Relaxed structures: P63mc BeO(10-10) on Fm-3m CaSe(100)

3 cells of BeO(10-10) on 2 of CaSe(100), with [0001] along [011]; the film is strained by +3.8% and −4.1% in the plane and −0.2% along its normal. The learned potential PET-MAD placed the film on the substrate, for up to three pairs of terminations. DFT then relaxed up to 6 Å on each side of the interface, with the rest of the substrate held and the rest of the film rigid, and the same atoms of each slab alone.

The interface (42 Be, 14 Ca, 42 O and 14 Se atoms), relaxed in r2SCAN+rVV10:
112
Lattice="4.1864 0 0 0 8.3727 0 0 0 48" pbc="T T F"
Se 2.094 2.092 6.648
Se 2.094 6.279 6.648
Ca 0.001 4.185 6.76
Ca 0.001 8.372 6.76
Ca 2.094 2.093 9.614
Ca 2.094 6.279 9.614
Se 4.185 -0.001 9.655
Se 4.185 4.186 9.655
Ca 0 0 12.593
Se 2.093 2.093 12.593
Ca 0 4.186 12.593
Se 2.093 6.279 12.593
Se 0 0 15.553
Ca 2.093 2.093 15.553
Se 0 4.186 15.553
Ca 2.093 6.279 15.553
Ca 0 0 18.513
Se 2.093 2.093 18.513
Ca 0 4.186 18.513
Se 2.093 6.279 18.513
Se 0 4.184 21.45
Ca 2.092 2.065 21.454
Ca 2.092 6.304 21.454
Se 4.186 8.37 21.497
Ca 0.004 4.182 24.349
Se 2.114 2.076 24.401
Se 2.114 6.288 24.4
Ca 4.175 8.368 24.569
O 0.193 4.176 26.703
O 0.177 1.351 26.765
Be 1.725 1.426 26.756
Be 1.725 6.927 26.754
O 0.177 7.002 26.766
Be 1.695 4.176 26.985
Be 3.885 2.749 27.418
Be 3.885 5.604 27.419
O 2.264 8.363 27.403
O 2.267 2.793 27.492
O 2.267 5.56 27.491
Be 3.884 8.362 27.484
O 0.171 2.783 29.048
O 0.171 5.569 29.048
Be 1.774 8.363 29.017
Be 1.777 2.768 29.072
Be 1.777 5.584 29.071
O 0.168 8.363 29.071
O 2.263 1.379 29.789
Be 3.879 1.385 29.802
O 2.261 4.176 29.8
Be 3.878 4.176 29.797
O 2.263 6.974 29.788
Be 3.88 6.966 29.802
O 0.17 1.384 31.374
Be 1.78 1.387 31.359
O 0.17 4.175 31.374
Be 1.78 4.178 31.359
O 0.17 6.966 31.374
Be 1.78 6.969 31.359
O 2.263 2.78 32.117
Be 3.873 2.782 32.132
O 2.263 5.571 32.117
Be 3.873 5.573 32.132
O 2.263 8.362 32.117
Be 3.873 8.364 32.132
O 0.17 2.779 33.699
Be 1.78 2.782 33.684
O 0.17 5.57 33.699
Be 1.78 5.573 33.684
O 0.17 8.361 33.699
Be 1.78 8.364 33.684
O 2.263 1.384 34.442
O 2.263 4.175 34.442
O 2.263 6.966 34.442
Be 3.873 1.387 34.456
Be 3.873 4.178 34.456
Be 3.873 6.969 34.456
O 0.17 1.384 36.023
Be 1.78 1.387 36.008
O 0.17 4.175 36.023
Be 1.78 4.178 36.008
O 0.17 6.966 36.023
Be 1.78 6.969 36.008
O 2.263 2.78 36.767
Be 3.873 2.782 36.781
O 2.263 5.571 36.767
Be 3.873 5.573 36.781
O 2.263 8.362 36.767
Be 3.873 8.364 36.781
O 0.174 2.781 38.346
Be 1.791 2.781 38.341
O 0.174 5.572 38.346
Be 1.791 5.572 38.341
O 0.174 8.363 38.346
Be 1.791 8.363 38.341
O 2.267 1.385 39.078
Be 3.866 1.386 39.057
O 2.267 4.176 39.078
Be 3.866 4.177 39.057
O 2.267 6.967 39.078
Be 3.866 6.968 39.057
O 0.175 1.386 40.678
Be 1.796 1.387 40.742
O 0.175 4.177 40.678
Be 1.796 4.177 40.742
O 0.175 6.968 40.678
Be 1.796 6.968 40.742
Be 3.758 2.782 41.148
Be 3.758 5.572 41.148
Be 3.758 8.363 41.148
O 2.28 2.782 41.372
O 2.28 5.573 41.372
O 2.28 8.364 41.372

The strained slab of P63mc BeO(10-10) alone (42 Be and 42 O atoms), relaxed in r2SCAN+rVV10:
84
Lattice="4.1864 0 0 0 8.3727 0 0 0 28" pbc="T T F"
O 0.185 1.383 6.687
O 0.185 4.173 6.687
O 0.185 6.964 6.687
Be 1.661 1.383 6.903
Be 1.662 4.173 6.904
Be 1.661 6.965 6.903
Be 3.887 2.778 7.309
Be 3.887 5.569 7.309
Be 3.887 8.36 7.309
O 2.264 2.778 7.38
O 2.264 5.569 7.38
O 2.264 8.36 7.38
O 0.171 2.777 8.987
Be 1.772 2.778 9.004
O 0.171 5.568 8.987
Be 1.772 5.569 9.004
O 0.172 8.359 8.987
Be 1.772 8.36 9.004
O 2.264 1.383 9.72
Be 3.885 1.382 9.723
O 2.264 4.173 9.72
Be 3.885 4.173 9.723
O 2.264 6.964 9.72
Be 3.885 6.964 9.723
O 0.169 1.381 11.304
Be 1.779 1.384 11.289
O 0.169 4.172 11.304
Be 1.779 4.175 11.289
O 0.169 6.963 11.304
Be 1.779 6.965 11.289
O 2.263 2.777 12.047
O 2.263 5.567 12.047
O 2.263 8.358 12.047
Be 3.872 2.779 12.061
Be 3.872 5.57 12.061
Be 3.872 8.361 12.061
O 0.169 2.776 13.628
Be 1.779 2.779 13.613
O 0.169 5.567 13.628
Be 1.779 5.57 13.613
O 0.169 8.358 13.628
Be 1.779 8.361 13.613
O 2.263 1.381 14.371
Be 3.872 1.384 14.386
O 2.263 4.172 14.371
Be 3.872 4.175 14.386
O 2.263 6.963 14.371
Be 3.872 6.965 14.386
Be 1.779 1.384 15.938
Be 1.779 4.175 15.938
Be 1.779 6.965 15.938
O 0.169 1.381 15.953
O 0.169 4.172 15.953
O 0.169 6.963 15.953
O 2.263 2.777 16.696
Be 3.872 2.779 16.71
O 2.263 5.567 16.696
Be 3.872 5.57 16.71
O 2.263 8.358 16.696
Be 3.872 8.361 16.71
O 0.174 2.778 18.276
Be 1.791 2.778 18.271
O 0.174 5.569 18.276
Be 1.791 5.569 18.271
O 0.174 8.359 18.276
Be 1.791 8.36 18.271
O 2.266 1.382 19.007
Be 3.865 1.383 18.986
O 2.266 4.173 19.007
Be 3.865 4.174 18.986
O 2.266 6.964 19.007
Be 3.865 6.965 18.986
O 0.174 1.383 20.607
O 0.174 4.173 20.607
O 0.174 6.964 20.607
Be 1.795 1.383 20.672
Be 1.795 4.174 20.672
Be 1.795 6.965 20.672
Be 3.757 2.778 21.078
Be 3.757 5.569 21.078
Be 3.757 8.36 21.078
O 2.279 2.779 21.301
O 2.279 5.569 21.301
O 2.279 8.36 21.301
